Relaxed structures: Zn3InAlSe6

In Zn3InAlSe6, every Se atom was replaced by S or Te. Each began in the structure of Zn3InAlSe6, and the atoms and the lattice relaxed within its symmetry.

Zn3InAlS6 (R3), relaxed in HSE06 (VASP):
{"group": "R3", "cell": {"a": 6.665, "c": 18.722}, "sites": [["Al", "3a", 0, 0, 0.8351], ["In", "3a", 0, 0, 0.4979], ["S", "3a", 0, 0, 0.0513], ["S", "3a", 0, 0, 0.3661], ["S", "3a", 0, 0, 0.7113], ["S", "9b", 0.0093, 0.3233, 0.8746], ["Zn", "9b", 0.0266, 0.3538, 0.6672]]}

Zn3InAlS6 (R3), relaxed in PBEsol (VASP):
{"group": "R3", "cell": {"a": 6.568, "c": 18.536}, "sites": [["Al", "3a", 0, 0, 0.8351], ["In", "3a", 0, 0, 0.499], ["S", "3a", 0, 0, 0.0531], ["S", "3a", 0, 0, 0.366], ["S", "3a", 0, 0, 0.7097], ["S", "9b", 0.0222, 0.3354, 0.8746], ["Zn", "9b", 0.0268, 0.3547, 0.6667]]}

Zn3InAlTe6 (R3), relaxed in PBEsol (VASP):
{"group": "R3", "cell": {"a": 7.397, "c": 21.045}, "sites": [["Al", "3a", 0, 0, 0.8348], ["In", "3a", 0, 0, 0.5005], ["Te", "3a", 0, 0, 0.0553], ["Te", "3a", 0, 0, 0.3675], ["Te", "3a", 0, 0, 0.7072], ["Te", "9b", 0.0366, 0.3537, 0.8746], ["Zn", "9b", 0.0274, 0.3551, 0.666]]}

Zn3InAlTe6 (R3), relaxed in r2SCAN (VASP):
{"group": "R3", "cell": {"a": 7.487, "c": 21.275}, "sites": [["Al", "3a", 0, 0, 0.1651], ["In", "3a", 0, 0, 0.5005], ["Te", "3a", 0, 0, 0.2916], ["Te", "3a", 0, 0, 0.6326], ["Te", "3a", 0, 0, 0.9469], ["Te", "9b", 0.0109, 0.3602, 0.4583], ["Zn", "9b", 0.0064, 0.3127, 0.0004]]}

Zn3InAlS6 (R3), held on the lattice of Zn3InAlSe6, relaxed in HSE06 (VASP):
{"group": "R3", "cell": {"a": 6.975, "c": 19.662}, "sites": [["Al", "3a", 0, 0, 0.8359], ["In", "3a", 0, 0, 0.4951], ["S", "3a", 0, 0, 0.0433], ["S", "3a", 0, 0, 0.3666], ["S", "3a", 0, 0, 0.7146], ["S", "9b", 0.0399, 0.3487, 0.5434], ["Zn", "9b", 0.0287, 0.3513, 0.6671]]}

Zn3InAlS6 (R3), held on the lattice of Zn3InAlSe6, relaxed in PBEsol (VASP):
{"group": "R3", "cell": {"a": 6.878, "c": 19.466}, "sites": [["Al", "3a", 0, 0, 0.1638], ["In", "3a", 0, 0, 0.5042], ["S", "3a", 0, 0, 0.2869], ["S", "3a", 0, 0, 0.6342], ["S", "3a", 0, 0, 0.9553], ["S", "9b", 0.0114, 0.3175, 0.1231], ["Zn", "9b", 0.01, 0.3156, 0.9997]]}

Zn3InAlS6 (R3), held on the lattice of Zn3InAlSe6, relaxed in r2SCAN (VASP):
{"group": "R3", "cell": {"a": 6.939, "c": 19.615}, "sites": [["Al", "3a", 0, 0, 0.164], ["In", "3a", 0, 0, 0.5047], ["S", "3a", 0, 0, 0.2859], ["S", "3a", 0, 0, 0.634], ["S", "3a", 0, 0, 0.9562], ["S", "9b", 0.0162, 0.3687, 0.7897], ["Zn", "9b", 0.0103, 0.3149, 0.9997]]}
